Relaxed structures from a DFT study of SiMe3(NMe2) adsorbed on hydroxylated monoclinic ZrO2(-111), with 4.5 bridging OH per nm²

They can include metastable forms and reference structures, such as a clean host or a free molecule. Learned potentials proposed many of the starting structures, and made any amorphous part.

A slab (C5H27NO78SiZr36), relaxed in r2SCAN+rVV10 with the first 45 atoms held:
148
Lattice="11.9703 0 0 -4.9808 11.1149 0 0 0 31" pbc="T T F"
H 0.136 2.003 5.001
H 6.455 5.707 5.001
H 0.808 9.414 5
H 7.439 2.711 5.131
H 1.79 6.416 5.131
H -3.862 10.115 5.135
O -0.314 2.757 5.399
O 6.005 6.461 5.4
O 0.357 10.167 5.4
O 7.946 3.331 5.665
O 2.297 7.037 5.664
O -3.355 10.739 5.665
O 10.665 0.424 6.316
O 5.014 4.129 6.315
O -0.636 7.834 6.316
O 4.149 0.677 6.63
O 8.146 0.699 6.563
Zr 9.684 2.355 6.648
O -1.501 4.382 6.631
O 2.496 4.404 6.561
Zr 4.033 6.059 6.648
O -3.155 8.109 6.562
O 4.819 8.087 6.63
Zr -1.617 9.764 6.647
Zr 3.741 2.632 7.046
Zr -1.91 6.337 7.046
Zr 4.411 10.042 7.046
Zr 6.226 0.108 7.101
Zr 0.575 3.813 7.1
Zr 6.894 7.518 7.101
O 1.75 2.014 7.175
O 8.07 5.719 7.178
O 2.42 9.424 7.178
Zr 0.501 0.4 7.405
Zr 6.821 4.106 7.405
Zr 1.17 7.811 7.405
O 5.89 2.14 7.743
O 0.24 5.845 7.743
O 6.559 9.55 7.743
O -0.659 2.231 8.026
O 5.661 5.936 8.027
O 0.011 9.641 8.027
O 8.57 3.07 8.241
O 2.919 6.775 8.241
O -2.731 10.48 8.24
O 3.789 2.998 9.012
O -1.844 6.72 8.989
O 4.458 10.427 8.976
O 6.671 0.209 9.315
O 1.048 3.894 9.344
O 7.349 7.586 9.297
O 0.249 0.326 9.54
O 6.562 4.02 9.547
O 0.913 7.713 9.543
Zr 6.23 9.436 9.834
Zr 5.534 2.044 9.882
Zr -0.083 5.732 9.86
O -1.399 4.179 10.02
O 4.92 7.874 10.039
O 4.237 0.46 10.052
Zr 0.401 9.738 10.121
Zr -0.274 2.344 10.168
Zr 6.044 6.035 10.163
Zr 8.62 3.567 10.254
Zr 2.975 7.246 10.252
Zr -2.693 10.943 10.282
O 9.734 1.75 10.397
O 4.085 5.42 10.402
O -1.544 9.135 10.432
Zr 8.423 0.181 10.563
Zr -2.877 7.573 10.572
Zr 2.803 3.84 10.651
O 2.464 9.28 10.849
O 1.78 1.846 10.93
O 8.109 5.589 10.884
O 7.303 2.013 11.124
O 1.662 5.685 11.143
O -4.016 9.387 11.055
O 5.231 10.385 11.393
O 4.555 2.888 11.525
O -1.097 6.612 11.457
O 0.494 10.258 12.133
O -0.235 2.807 12.195
O 6.08 6.443 12.181
O 8.976 3.679 12.398
O 3.335 7.375 12.387
O -2.407 10.99 12.468
O 8.094 0.043 12.661
O -3.175 7.478 12.68
O 2.422 3.721 12.774
Zr 7.821 5.491 13.031
Zr 2.23 9.175 12.999
Zr 1.495 1.749 13.054
Zr 7.797 2.103 13.316
Zr 2.09 5.784 13.331
O 0.921 7.61 13.253
Zr 5.233 10.662 13.34
O 6.598 3.883 13.416
Zr -1.072 7.025 13.399
Zr -3.606 9.413 13.414
O 6.343 8.84 13.503
O 0.269 0.145 13.561
Zr 4.587 3.239 13.561
Zr -0.566 10.948 13.65
Zr 4.959 7.26 13.744
O 5.873 1.454 13.837
O 9.82 1.522 13.78
Zr -1.347 3.594 13.779
O 0.155 5.224 13.82
O 4.181 5.231 13.775
O -1.475 9.049 13.94
O 3.306 1.623 14.08
O -2.335 5.513 14.11
O 3.96 9.207 14.153
O 6.77 6.436 14.737
O 1.111 9.961 14.717
O 0.324 2.595 14.788
O 8.755 3.176 15.047
O 2.988 6.863 15.021
H 7.327 7.137 15.118
H -0.005 1.796 15.217
H 1.627 10.592 15.23
H 8.349 3.97 15.414
H 2.538 7.621 15.412
O -3.694 9.1 15.425
H 7.434 9.277 15.852
H 3.014 4.706 15.956
H 7.022 1.37 16.147
H 2.394 3.039 16.064
H 5.285 5.194 16.077
H -0.799 10.662 16.125
N 4.51 3.239 16.207
H 2.749 0.594 16.294
C 3.134 3.74 16.45
H 6.483 3.963 16.453
C 5.461 4.285 16.645
C 3.7 0.313 16.745
C 6.599 1.298 17.149
Si 4.791 1.766 17.202
H 6.716 0.271 17.509
H 2.946 3.909 17.518
H 5.355 4.519 17.713
H -1.513 10.886 17.667
H 7.205 1.939 17.793
C 4.368 2.15 18.99
H 3.292 2.233 19.155
H 4.841 3.056 19.37
H 4.723 1.318 19.605

A slab (C5H27NO78SiZr36), relaxed in r2SCAN+rVV10 with the first 45 atoms held:
148
Lattice="11.9703 0 0 -4.9808 11.1149 0 0 0 31" pbc="T T F"
H 0.136 2.003 5.001
H 6.455 5.707 5.001
H 0.808 9.414 5
H 7.439 2.711 5.131
H 1.79 6.416 5.131
H -3.862 10.115 5.135
O -0.314 2.757 5.399
O 6.005 6.461 5.4
O 0.357 10.167 5.4
O 7.946 3.331 5.665
O 2.297 7.037 5.664
O -3.355 10.739 5.665
O 10.665 0.424 6.316
O 5.014 4.129 6.315
O -0.636 7.834 6.316
O 4.149 0.677 6.63
O 8.146 0.699 6.563
Zr 9.684 2.355 6.648
O -1.501 4.382 6.631
O 2.496 4.404 6.561
Zr 4.033 6.059 6.648
O -3.155 8.109 6.562
O 4.819 8.087 6.63
Zr -1.617 9.764 6.647
Zr 3.741 2.632 7.046
Zr -1.91 6.337 7.046
Zr 4.411 10.042 7.046
Zr 6.226 0.108 7.101
Zr 0.575 3.813 7.1
Zr 6.894 7.518 7.101
O 1.75 2.014 7.175
O 8.07 5.719 7.178
O 2.42 9.424 7.178
Zr 0.501 0.4 7.405
Zr 6.821 4.106 7.405
Zr 1.17 7.811 7.405
O 5.89 2.14 7.743
O 0.24 5.845 7.743
O 6.559 9.55 7.743
O -0.659 2.231 8.026
O 5.661 5.936 8.027
O 0.011 9.641 8.027
O 8.57 3.07 8.241
O 2.919 6.775 8.241
O -2.731 10.48 8.24
O 3.797 3.015 8.987
O -1.854 6.72 8.986
O 4.467 10.423 8.989
O 6.685 0.197 9.316
O 1.033 3.899 9.316
O 7.354 7.606 9.318
O 0.242 0.316 9.546
O 6.561 4.019 9.545
O 0.909 7.725 9.546
Zr 5.562 2.031 9.844
Zr -0.09 5.735 9.842
Zr 6.231 9.441 9.845
O 4.245 0.464 10.008
O -1.405 4.167 10.01
O 4.915 7.875 10.009
Zr -0.285 2.34 10.17
Zr 6.035 6.045 10.169
Zr 0.388 9.75 10.168
Zr 8.618 3.555 10.263
Zr 2.967 7.268 10.267
Zr -2.681 10.967 10.264
O 9.742 1.724 10.421
O 4.091 5.434 10.424
O -1.557 9.135 10.425
Zr 8.423 0.157 10.586
Zr 2.774 3.866 10.581
Zr -2.878 7.57 10.584
O 1.776 1.876 10.886
O 8.095 5.579 10.884
O 2.441 9.289 10.887
O 7.3 1.994 11.114
O 1.652 5.699 11.106
O -3.999 9.406 11.113
O 4.537 2.884 11.437
O -1.121 6.577 11.435
O 5.213 10.29 11.443
O -0.228 2.835 12.199
O 6.095 6.547 12.195
O 0.445 10.265 12.193
O 8.996 3.655 12.398
O 3.352 7.372 12.399
O -2.304 11.071 12.399
O 8.106 0.054 12.687
O 2.446 3.759 12.688
O -3.208 7.46 12.687
Zr 1.53 1.782 13.024
Zr 7.85 5.487 13.021
Zr 2.189 9.205 13.045
O 0.934 7.576 13.204
O 0.272 0.182 13.268
Zr 7.762 2.084 13.333
O 6.589 3.892 13.252
Zr 2.11 5.793 13.321
Zr -3.528 9.498 13.329
Zr 4.598 3.27 13.373
Zr -1.049 6.967 13.371
Zr 5.273 10.672 13.38
O 9.838 1.514 13.823
Zr -1.351 3.54 13.79
O 4.188 5.23 13.81
Zr 4.97 7.246 13.781
O -1.47 8.919 13.802
Zr -0.659 10.956 13.785
O 5.835 1.519 13.857
O 0.196 5.2 13.881
O 6.517 8.905 13.875
O 3.325 1.77 14.117
O -2.323 5.468 14.113
O 3.998 9.177 14.13
O 1.052 9.964 14.702
O 0.398 2.571 14.77
O 6.718 6.272 14.767
O 8.646 3.158 15.036
O 2.967 6.85 15.035
O -2.637 10.552 15.042
H 0.909 3.225 15.259
H 7.229 6.928 15.254
H 1.895 0.201 15.425
H 8.2 3.927 15.409
H 2.504 7.603 15.417
H 1.424 10.182 15.609
H 8.467 0.502 16.216
H 4.545 1.174 16.43
H -0.772 9.034 16.543
H 7.032 1.438 16.626
H 3.603 9.277 16.733
C 7.694 0.649 16.98
N 1.972 10.522 17.185
C 4.532 1.021 17.513
C 2.875 9.427 17.536
C -0.538 9.061 17.61
H 2.318 8.497 17.667
H 3.483 0.972 17.816
H 8.201 0.998 17.891
H -0.015 8.139 17.875
H 4.967 1.914 17.968
Si 0.438 10.586 18.056
H -1.488 9.062 18.152
H 3.426 9.626 18.465
C 0.727 10.643 19.904
H 6.334 0.378 20.185
H 1.214 9.734 20.264
H -0.22 10.74 20.442

A slab (C5H27NO78SiZr36), relaxed in r2SCAN+rVV10 with the first 45 atoms held:
148
Lattice="11.9703 0 0 -4.9808 11.1149 0 0 0 31" pbc="T T F"
H 0.136 2.003 5.001
H 6.455 5.707 5.001
H 0.808 9.414 5
H 7.439 2.711 5.131
H 1.79 6.416 5.131
H -3.862 10.115 5.135
O -0.314 2.757 5.399
O 6.005 6.461 5.4
O 0.357 10.167 5.4
O 7.946 3.331 5.665
O 2.297 7.037 5.664
O -3.355 10.739 5.665
O 10.665 0.424 6.316
O 5.014 4.129 6.315
O -0.636 7.834 6.316
O 4.149 0.677 6.63
O 8.146 0.699 6.563
Zr 9.684 2.355 6.648
O -1.501 4.382 6.631
O 2.496 4.404 6.561
Zr 4.033 6.059 6.648
O -3.155 8.109 6.562
O 4.819 8.087 6.63
Zr -1.617 9.764 6.647
Zr 3.741 2.632 7.046
Zr -1.91 6.337 7.046
Zr 4.411 10.042 7.046
Zr 6.226 0.108 7.101
Zr 0.575 3.813 7.1
Zr 6.894 7.518 7.101
O 1.75 2.014 7.175
O 8.07 5.719 7.178
O 2.42 9.424 7.178
Zr 0.501 0.4 7.405
Zr 6.821 4.106 7.405
Zr 1.17 7.811 7.405
O 5.89 2.14 7.743
O 0.24 5.845 7.743
O 6.559 9.55 7.743
O -0.659 2.231 8.026
O 5.661 5.936 8.027
O 0.011 9.641 8.027
O 8.57 3.07 8.241
O 2.919 6.775 8.241
O -2.731 10.48 8.24
O 3.798 3.012 8.985
O -1.854 6.721 8.984
O 4.469 10.422 9.002
O 6.694 0.196 9.325
O 1.034 3.897 9.31
O 7.35 7.615 9.324
O 0.242 0.316 9.546
O 6.56 4.016 9.545
O 0.913 7.727 9.546
Zr 5.567 2.026 9.843
Zr -0.089 5.733 9.839
Zr 6.217 9.453 9.871
O 4.246 0.465 10.001
O -1.404 4.168 10.005
O 4.913 7.876 10.019
Zr -0.284 2.34 10.165
Zr 6.037 6.046 10.165
Zr 0.392 9.753 10.165
Zr 8.619 3.556 10.256
Zr 2.968 7.257 10.261
Zr -2.679 10.969 10.256
O 9.743 1.729 10.419
O 4.093 5.427 10.417
O -1.559 9.138 10.415
Zr 8.445 0.153 10.617
Zr 2.774 3.861 10.577
Zr -2.878 7.573 10.578
O 1.772 1.877 10.882
O 8.094 5.581 10.872
O 2.456 9.283 10.887
O 7.308 1.99 11.117
O 1.647 5.692 11.101
O -3.996 9.415 11.123
O 4.531 2.87 11.435
O -1.118 6.579 11.43
O 5.23 10.311 11.501
O -0.228 2.834 12.194
O 6.093 6.543 12.19
O 0.448 10.252 12.18
O 8.999 3.669 12.385
O 3.339 7.341 12.388
O -2.313 11.082 12.389
O 8.095 0.054 12.726
O 2.447 3.757 12.685
O -3.215 7.453 12.678
Zr 1.522 1.783 13.02
Zr 7.848 5.484 13.012
Zr 2.192 9.183 13.012
O 6.576 3.888 13.211
O 0.935 7.582 13.236
O 0.281 0.181 13.342
Zr 7.755 2.095 13.316
Zr 2.111 5.785 13.321
Zr -3.524 9.496 13.31
Zr 4.593 3.264 13.371
Zr -1.052 6.964 13.363
Zr 5.27 10.676 13.497
O -1.463 8.918 13.749
O 9.833 1.547 13.824
Zr -1.357 3.554 13.771
O 4.189 5.22 13.81
Zr 4.97 7.234 13.772
Zr -0.674 10.959 13.776
O 5.836 1.502 13.868
O 0.188 5.195 13.861
O 6.531 8.884 13.874
O 3.317 1.77 14.116
O -2.327 5.475 14.111
O 3.983 9.134 14.081
O 1.043 9.953 14.745
O 0.404 2.595 14.766
O 6.718 6.246 14.762
O 8.59 3.183 15.011
O 2.955 6.827 15.036
O -2.541 10.547 15.024
H 0.907 3.274 15.229
H 7.24 6.89 15.253
H 1.546 10.582 15.274
H 2.025 0.214 15.404
H 8.126 3.939 15.389
H 2.469 7.573 15.403
H 7.642 0.908 15.939
H 5.608 8.457 16.189
H 7.405 9.919 16.208
H 0.192 0.549 16.419
H 10.724 2.405 16.522
N 5.418 10.518 16.539
H 3.991 8.962 16.699
C 6.862 10.681 16.767
C 5.056 9.131 16.853
C 7.708 0.577 16.977
H 2.26 10.711 17.096
C 10.318 2.201 17.512
Si 9.479 0.543 17.554
H 7.127 1.289 17.567
H 9.611 2.994 17.761
H 7.14 10.569 17.827
H 5.32 8.855 17.883
H -0.83 2.235 18.231
C 4.486 11.06 19.333
H 3.891 10.155 19.472
H 5.492 10.863 19.709
H 9.033 0.722 19.968

A slab (C5H27NO78SiZr36), relaxed in r2SCAN+rVV10 with the first 45 atoms held:
148
Lattice="11.9703 0 0 -4.9808 11.1149 0 0 0 31" pbc="T T F"
H 0.136 2.003 5.001
H 6.455 5.707 5.001
H 0.808 9.414 5
H 7.439 2.711 5.131
H 1.79 6.416 5.131
H -3.862 10.115 5.135
O -0.314 2.757 5.399
O 6.005 6.461 5.4
O 0.357 10.167 5.4
O 7.946 3.331 5.665
O 2.297 7.037 5.664
O -3.355 10.739 5.665
O 10.665 0.424 6.316
O 5.014 4.129 6.315
O -0.636 7.834 6.316
O 4.149 0.677 6.63
O 8.146 0.699 6.563
Zr 9.684 2.355 6.648
O -1.501 4.382 6.631
O 2.496 4.404 6.561
Zr 4.033 6.059 6.648
O -3.155 8.109 6.562
O 4.819 8.087 6.63
Zr -1.617 9.764 6.647
Zr 3.741 2.632 7.046
Zr -1.91 6.337 7.046
Zr 4.411 10.042 7.046
Zr 6.226 0.108 7.101
Zr 0.575 3.813 7.1
Zr 6.894 7.518 7.101
O 1.75 2.014 7.175
O 8.07 5.719 7.178
O 2.42 9.424 7.178
Zr 0.501 0.4 7.405
Zr 6.821 4.106 7.405
Zr 1.17 7.811 7.405
O 5.89 2.14 7.743
O 0.24 5.845 7.743
O 6.559 9.55 7.743
O -0.659 2.231 8.026
O 5.661 5.936 8.027
O 0.011 9.641 8.027
O 8.57 3.07 8.241
O 2.919 6.775 8.241
O -2.731 10.48 8.24
O 3.786 2.997 9.015
O -1.843 6.717 8.99
O 4.458 10.425 8.974
O 6.67 0.208 9.315
O 1.05 3.895 9.346
O 7.35 7.587 9.298
O 0.25 0.327 9.539
O 6.562 4.021 9.546
O 0.913 7.709 9.544
Zr 6.231 9.435 9.833
Zr 5.53 2.046 9.884
Zr -0.08 5.731 9.863
O -1.399 4.181 10.023
O 4.921 7.873 10.043
O 4.239 0.46 10.059
Zr 0.403 9.735 10.117
Zr -0.273 2.343 10.169
Zr 6.043 6.034 10.165
Zr 8.62 3.57 10.25
Zr 2.976 7.24 10.256
Zr -2.693 10.944 10.28
O 9.733 1.752 10.395
O 4.083 5.418 10.4
O -1.545 9.136 10.427
Zr 8.423 0.181 10.559
Zr -2.875 7.574 10.572
Zr 2.802 3.839 10.66
O 2.466 9.274 10.85
O 1.781 1.846 10.933
O 8.108 5.592 10.884
O 7.303 2.017 11.116
O -4.013 9.389 11.054
O 1.663 5.681 11.157
O 5.23 10.387 11.385
O 4.552 2.893 11.533
O -1.09 6.619 11.459
O 0.492 10.231 12.127
O -0.232 2.804 12.191
O 6.07 6.427 12.185
O 8.967 3.681 12.396
O 3.333 7.371 12.392
O -2.405 10.998 12.468
O 8.087 0.039 12.652
O -3.176 7.476 12.679
O 2.423 3.712 12.791
Zr 7.816 5.492 13.031
Zr 2.229 9.173 12.998
Zr 1.496 1.746 13.061
Zr 7.79 2.103 13.303
O 0.927 7.606 13.293
Zr 5.232 10.664 13.33
O 6.594 3.885 13.439
Zr 2.098 5.786 13.358
Zr -1.072 7.019 13.404
Zr -3.607 9.413 13.412
O 6.341 8.84 13.49
O 0.269 0.14 13.553
Zr 4.576 3.235 13.573
Zr -0.566 10.941 13.635
O 5.862 1.447 13.768
O 9.814 1.521 13.754
Zr -1.355 3.588 13.77
O 0.149 5.215 13.807
O 4.169 5.224 13.802
Zr 4.962 7.263 13.754
O -1.474 9.05 13.938
O 3.305 1.609 14.129
O -2.339 5.509 14.111
O 3.961 9.221 14.149
O 6.782 6.46 14.73
O 1.1 9.991 14.727
O 0.292 2.57 14.771
O 8.755 3.152 15.049
O 3.038 6.91 15.021
H 7.338 7.163 15.11
H -0.016 1.779 15.228
H 1.634 10.645 15.19
H 8.344 3.93 15.443
H 2.606 7.686 15.396
O -3.692 9.108 15.42
H 1.695 4.087 15.628
H 6.317 4.57 15.943
H 7.456 9.309 15.874
H 2.333 0.971 16.239
H 6.636 2.159 16.19
N 4.774 3.161 16.274
H 5.227 1.095 16.371
H 4.797 5.271 16.452
C 2.057 4.33 16.628
C 5.468 4.426 16.606
H 2.482 5.332 16.632
C 5.66 2.05 16.668
C 2.56 1.334 17.24
Si 3.256 3.064 17.249
H 1.169 4.33 17.267
H 5.825 4.43 17.644
H 3.224 0.612 17.722
H 1.63 1.343 17.816
H 5.827 2.032 17.754
C 3.659 3.486 19.032
H 3.931 4.535 19.161
H 4.46 2.875 19.455
H 2.767 3.306 19.637
